Relaxed structures from a DFT study of the etch step (*Si)2(*SiH)SiCl + HF(g) → (*Si)2SiClF + *SiH2 (HF breaking the Si-Si dimer bond) on Si(100)-(2×1), with one H on each dimer atom

They can include metastable forms, forms that only their symmetry keeps from distorting, and reference structures, such as a clean host or a free molecule. Many lattices were held, and may come from another functional. Learned potentials proposed many of the starting structures, and made any amorphous part.

A slab (1 Cl, 1 F, 24 H and 56 Si atoms), relaxed in r2SCAN+rVV10 with the first 32 atoms held:
82
Lattice="10.8715 0 0 0 10.8715 0 0 0 25" pbc="T T F"
H 0.806 0.806 6.005
H 6.239 0.804 6
H 1.912 1.912 6.005
H 7.35 1.914 6
H 3.524 3.524 6.005
H 8.957 3.522 6
H 4.63 4.63 6.005
H 10.068 4.632 6
H 0.804 6.239 6
H 6.242 6.242 6.005
H 7.348 7.348 6.005
H 1.914 7.35 6
H 3.522 8.957 6
H 8.959 8.959 6.005
H 4.632 10.068 6
H 10.066 10.066 6.005
Si 0 0 6.928
Si 5.436 0 6.928
Si 2.718 2.718 6.928
Si 8.154 2.718 6.928
Si 0 5.436 6.928
Si 5.436 5.436 6.928
Si 2.718 8.154 6.928
Si 8.154 8.154 6.928
Si 4.077 1.359 8.287
Si 9.513 1.359 8.287
Si 1.359 4.077 8.287
Si 6.795 4.077 8.287
Si 4.077 6.795 8.287
Si 9.513 6.795 8.287
Si 1.359 9.513 8.287
Si 6.795 9.513 8.287
Si 8.132 0.022 9.642
Si 5.461 2.692 9.641
Si 10.849 2.741 9.641
Si 8.174 5.414 9.642
Si 2.695 5.46 9.642
Si 0.023 8.131 9.642
Si 5.411 8.177 9.643
Si 2.741 10.848 9.642
Si 1.356 1.355 10.915
Si 4.078 4.076 10.91
Si 6.792 6.795 10.917
Si 9.513 9.512 10.917
Si 6.795 1.356 11.082
Si 9.511 4.077 11.077
Si 1.363 6.8 11.081
Si 4.074 9.511 11.082
Si 2.726 2.712 12.222
Si 5.434 5.43 12.232
Si 8.154 8.153 12.23
Si 0.006 10.864 12.235
Si 8.159 2.713 12.479
Si 10.867 5.444 12.471
Si 2.713 8.162 12.491
Si 5.437 10.864 12.482
Si 9.592 1.279 13.718
Si 3.997 1.423 13.719
Si 1.418 3.992 13.698
Si 6.729 4.151 13.716
Si 4.164 6.737 13.723
Si 9.439 6.875 13.721
Si 6.872 9.431 13.724
Si 1.283 9.593 13.743
Si 0.507 2.211 14.937
Si 4.947 3.204 14.925
Si 3.243 4.899 14.866
Si 7.656 5.936 14.937
Si 10.362 8.662 14.949
Si 8.66 10.365 14.939
Si 2.21 0.513 14.954
Si 5.958 7.639 14.953
H 0.127 2.61 16.324
H 5.279 2.871 16.341
H 8.035 5.552 16.328
H 5.593 8.006 16.349
F 2.765 8.333 16.261
H 10.716 8.279 16.345
H 8.279 10.748 16.331
H 2.589 0.173 16.352
H 2.716 7.443 16.563
Cl 2.691 5.374 16.863

A slab (1 Cl, 1 F, 24 H and 56 Si atoms), relaxed in r2SCAN+rVV10 with the first 32 atoms held:
82
Lattice="10.8715 0 0 0 10.8715 0 0 0 25" pbc="T T F"
H 0.806 0.806 6.005
H 6.239 0.804 6
H 1.912 1.912 6.005
H 7.35 1.914 6
H 3.524 3.524 6.005
H 8.957 3.522 6
H 4.63 4.63 6.005
H 10.068 4.632 6
H 0.804 6.239 6
H 6.242 6.242 6.005
H 7.348 7.348 6.005
H 1.914 7.35 6
H 3.522 8.957 6
H 8.959 8.959 6.005
H 4.632 10.068 6
H 10.066 10.066 6.005
Si 0 0 6.928
Si 5.436 0 6.928
Si 2.718 2.718 6.928
Si 8.154 2.718 6.928
Si 0 5.436 6.928
Si 5.436 5.436 6.928
Si 2.718 8.154 6.928
Si 8.154 8.154 6.928
Si 4.077 1.359 8.287
Si 9.513 1.359 8.287
Si 1.359 4.077 8.287
Si 6.795 4.077 8.287
Si 4.077 6.795 8.287
Si 9.513 6.795 8.287
Si 1.359 9.513 8.287
Si 6.795 9.513 8.287
Si 8.13 0.023 9.642
Si 5.459 2.693 9.642
Si 10.85 2.742 9.643
Si 8.177 5.412 9.64
Si 2.694 5.458 9.642
Si 0.022 8.13 9.642
Si 5.411 8.179 9.641
Si 2.74 10.852 9.642
Si 1.36 1.361 10.918
Si 4.074 4.072 10.915
Si 6.797 6.798 10.91
Si 9.511 9.512 10.914
Si 6.794 1.358 11.084
Si 9.511 4.076 11.081
Si 1.358 6.793 11.081
Si 4.077 9.517 11.08
Si -0.001 -0.001 12.226
Si 2.726 2.712 12.241
Si 5.441 5.43 12.218
Si 8.155 8.152 12.23
Si 5.434 0 12.487
Si 8.157 2.715 12.482
Si 10.867 5.437 12.482
Si 2.71 8.163 12.475
Si 9.594 1.281 13.72
Si 3.998 1.426 13.742
Si 1.418 3.988 13.723
Si 6.722 4.155 13.715
Si 4.165 6.738 13.696
Si 9.436 6.873 13.725
Si 6.873 9.434 13.72
Si 1.28 9.596 13.72
Si 4.947 3.219 14.942
Si 3.245 4.926 14.868
Si 7.646 5.941 14.94
Si 5.946 7.645 14.941
Si 10.367 8.662 14.941
Si 8.662 10.363 14.938
Si 2.208 0.496 14.964
Si 0.505 2.197 14.959
H 2.581 0.08 16.343
H 0.095 2.587 16.336
H 5.315 2.896 16.348
H 8.018 5.561 16.334
H 5.552 8.021 16.329
H 10.745 8.286 16.334
H 8.276 10.737 16.329
Cl 2.707 5.538 16.827
F 2.718 2.569 17.447
H 2.687 3.506 17.451

A slab (1 Cl, 1 F, 24 H and 56 Si atoms), relaxed in r2SCAN+rVV10 with the first 32 atoms held:
82
Lattice="10.8715 0 0 0 10.8715 0 0 0 25" pbc="T T F"
H 0.806 0.806 6.005
H 6.239 0.804 6
H 1.912 1.912 6.005
H 7.35 1.914 6
H 3.524 3.524 6.005
H 8.957 3.522 6
H 4.63 4.63 6.005
H 10.068 4.632 6
H 0.804 6.239 6
H 6.242 6.242 6.005
H 7.348 7.348 6.005
H 1.914 7.35 6
H 3.522 8.957 6
H 8.959 8.959 6.005
H 4.632 10.068 6
H 10.066 10.066 6.005
Si 0 0 6.928
Si 5.436 0 6.928
Si 2.718 2.718 6.928
Si 8.154 2.718 6.928
Si 0 5.436 6.928
Si 5.436 5.436 6.928
Si 2.718 8.154 6.928
Si 8.154 8.154 6.928
Si 4.077 1.359 8.287
Si 9.513 1.359 8.287
Si 1.359 4.077 8.287
Si 6.795 4.077 8.287
Si 4.077 6.795 8.287
Si 9.513 6.795 8.287
Si 1.359 9.513 8.287
Si 6.795 9.513 8.287
Si 8.131 0.024 9.642
Si 5.461 2.694 9.642
Si 10.847 2.742 9.641
Si 8.174 5.413 9.641
Si 2.696 5.459 9.642
Si 0.024 8.131 9.641
Si 5.412 8.175 9.642
Si 2.741 10.848 9.64
Si 1.356 1.357 10.911
Si 4.08 4.077 10.914
Si 6.794 6.794 10.918
Si 9.512 9.512 10.914
Si 6.797 1.36 11.085
Si 9.507 4.075 11.08
Si 1.361 6.796 11.081
Si 4.077 9.513 11.08
Si 2.723 2.712 12.22
Si 5.441 5.428 12.237
Si 8.154 8.154 12.227
Si 0 10.87 12.228
Si 8.154 2.719 12.491
Si 10.862 5.442 12.472
Si 2.716 8.159 12.483
Si 5.439 10.867 12.479
Si 9.591 1.279 13.722
Si 4.001 1.43 13.715
Si 1.414 3.988 13.696
Si 6.725 4.157 13.741
Si 4.166 6.735 13.72
Si 9.43 6.871 13.72
Si 6.872 9.432 13.719
Si 1.279 9.59 13.724
Si 2.213 0.506 14.939
Si 0.509 2.206 14.942
Si 4.934 3.208 14.941
Si 3.226 4.909 14.867
Si 10.363 8.657 14.94
Si 8.661 10.361 14.939
Si 7.656 5.946 14.963
Si 5.955 7.649 14.958
H 2.595 0.132 16.332
H 0.136 2.6 16.332
H 5.255 2.842 16.348
H 8.074 5.573 16.341
H 5.562 8.061 16.334
H 10.742 8.279 16.333
H 8.282 10.741 16.332
Cl 2.612 5.44 16.827
F 5.587 5.434 17.457
H 4.651 5.475 17.466

A slab (1 Cl, 1 F, 24 H and 56 Si atoms), relaxed in r2SCAN+rVV10 with the first 32 atoms held:
82
Lattice="10.8715 0 0 0 10.8715 0 0 0 25" pbc="T T F"
H 0.806 0.806 6.006
H 6.239 0.804 6
H 1.912 1.912 6.006
H 7.35 1.914 6
H 3.524 3.524 6.006
H 8.957 3.522 6
H 4.63 4.63 6.006
H 10.068 4.632 6
H 0.804 6.239 6
H 6.242 6.242 6.006
H 7.348 7.348 6.006
H 1.914 7.35 6
H 3.522 8.957 6
H 8.959 8.959 6.006
H 4.632 10.068 6
H 10.066 10.066 6.006
Si 0 0 6.928
Si 5.436 0 6.928
Si 2.718 2.718 6.928
Si 8.154 2.718 6.928
Si 0 5.436 6.928
Si 5.436 5.436 6.928
Si 2.718 8.154 6.928
Si 8.154 8.154 6.928
Si 4.077 1.359 8.287
Si 9.513 1.359 8.287
Si 1.359 4.077 8.287
Si 6.795 4.077 8.287
Si 4.077 6.795 8.287
Si 9.513 6.795 8.287
Si 1.359 9.513 8.287
Si 6.795 9.513 8.287
Si 8.129 0.025 9.644
Si 0 2.734 9.645
Si 5.461 2.693 9.644
Si 8.162 5.419 9.638
Si 2.692 5.462 9.645
Si 0.02 8.134 9.641
Si 5.42 8.155 9.644
Si 2.735 10.863 9.639
Si 4.076 4.077 10.916
Si 9.51 9.513 10.917
Si 1.39 1.378 10.958
Si 9.517 4.083 11.036
Si 6.776 6.764 10.958
Si 4.071 9.508 11.037
Si 6.795 1.36 11.087
Si 1.354 6.801 11.081
Si 0.004 0.006 12.23
Si 8.147 8.149 12.231
Si 2.766 2.75 12.295
Si 5.403 5.388 12.295
Si 8.183 2.746 12.444
Si 5.409 10.842 12.444
Si 10.834 5.447 12.454
Si 2.706 8.193 12.455
Si 9.587 1.299 13.699
Si 4.031 1.394 13.747
Si 1.368 4.011 13.704
Si 6.758 4.121 13.748
Si 4.142 6.786 13.704
Si 9.426 6.88 13.733
Si 6.854 9.438 13.701
Si 1.271 9.598 13.733
Si 0.494 2.207 14.948
Si 5.946 7.658 14.95
Si 10.326 8.697 14.934
Si 8.639 10.387 14.9
Si 2.207 0.508 14.956
Si 5.694 2.458 15.029
Si 2.785 5.369 14.973
Si 7.645 5.944 14.956
H 6.748 1.404 15.113
F 3.726 4.428 15.878
H 0.11 2.592 16.337
H 5.559 8.041 16.338
H 8.285 10.742 16.305
H 2.563 0.13 16.354
H 5.358 2.794 16.429
H 8.022 5.588 16.355
Cl 1.706 6.441 16.363
H 10.616 8.408 16.363
